Relaxed structures from a DFT study of gaseous NbCl5(CO); name: carbonylpentachloroniobium

They can include metastable forms and fragments. An ion may have rearranged or come apart. Learned potentials proposed many of the starting structures.

The neutral form of NbCl5(CO) (1 C, 5 Cl, 1 Nb and 1 O atoms, singlet), relaxed in ωB97X-D3(BJ):
8
pbc="F F F"
Nb 0.214 -0.355 0.528
Cl -1.466 -1.74 -0.247
Cl 1.581 -1.202 -1.133
Cl 1.625 1.472 0.655
Cl -1.417 0.933 1.539
Cl 0.936 -1.543 2.278
C -0.559 0.922 -1.369
O -0.914 1.512 -2.25

The cation of NbCl5(CO) (1 C, 5 Cl, 1 Nb and 1 O atoms, charge +1, doublet), relaxed in ωB97X-D3(BJ):
8
pbc="F F F"
Nb 0.44 -0.326 0.474
Cl -1.63 -1.503 -0.01
Cl 1.518 -1.345 -1.178
Cl 1.551 1.57 0.795
Cl -1.604 0.594 1.408
Cl 1.058 -1.512 2.215
C -0.467 0.968 -1.423
O -0.867 1.556 -2.281

The anion of NbCl5(CO) (1 C, 5 Cl, 1 Nb and 1 O atoms, charge -1, doublet), relaxed in ωB97X-D3(BJ):
8
pbc="F F F"
Nb 0.111 -0.317 0.464
Cl -1.598 -1.846 -0.27
Cl 1.587 -1.215 -1.146
Cl 1.785 1.307 1.06
Cl -1.566 1.163 1.221
Cl 0.562 -1.607 2.365
C -0.331 0.946 -1.391
O -0.55 1.568 -2.303

The neutral form of NbCl4(CO) (1 C, 4 Cl, 1 Nb and 1 O atoms, doublet), relaxed in ωB97X-D3(BJ):
7
pbc="F F F"
Nb 0.037 0.19 -0.633
Cl -0.802 -1.914 -0.951
Cl 0.168 0.811 -2.829
Cl 2.128 0.83 0.027
Cl -1.525 1.676 0.129
C -0.003 -0.599 1.604
O -0.004 -0.994 2.652

The cation of NbCl4(CO) (1 C, 4 Cl, 1 Nb and 1 O atoms, charge +1, singlet), relaxed in ωB97X-D3(BJ):
7
pbc="F F F"
Nb -0.071 0.31 -0.662
Cl -0.705 -1.759 -1.126
Cl -0.279 1.239 -2.642
Cl 2.087 0.635 -0.299
Cl -1.478 1.551 0.51
C 0.17 -0.753 1.606
O 0.276 -1.223 2.612

The anion of NbCl4(CO) (1 C, 4 Cl, 1 Nb and 1 O atoms, charge -1, triplet), relaxed in ωB97X-D3(BJ):
7
pbc="F F F"
Nb 0.011 0.158 -0.473
Cl -0.595 -2.054 -1.056
Cl 0.076 0.931 -2.767
Cl 2.284 0.673 -0.058
Cl -1.671 1.693 0.174
C -0.041 -0.521 1.55
O -0.065 -0.881 2.63
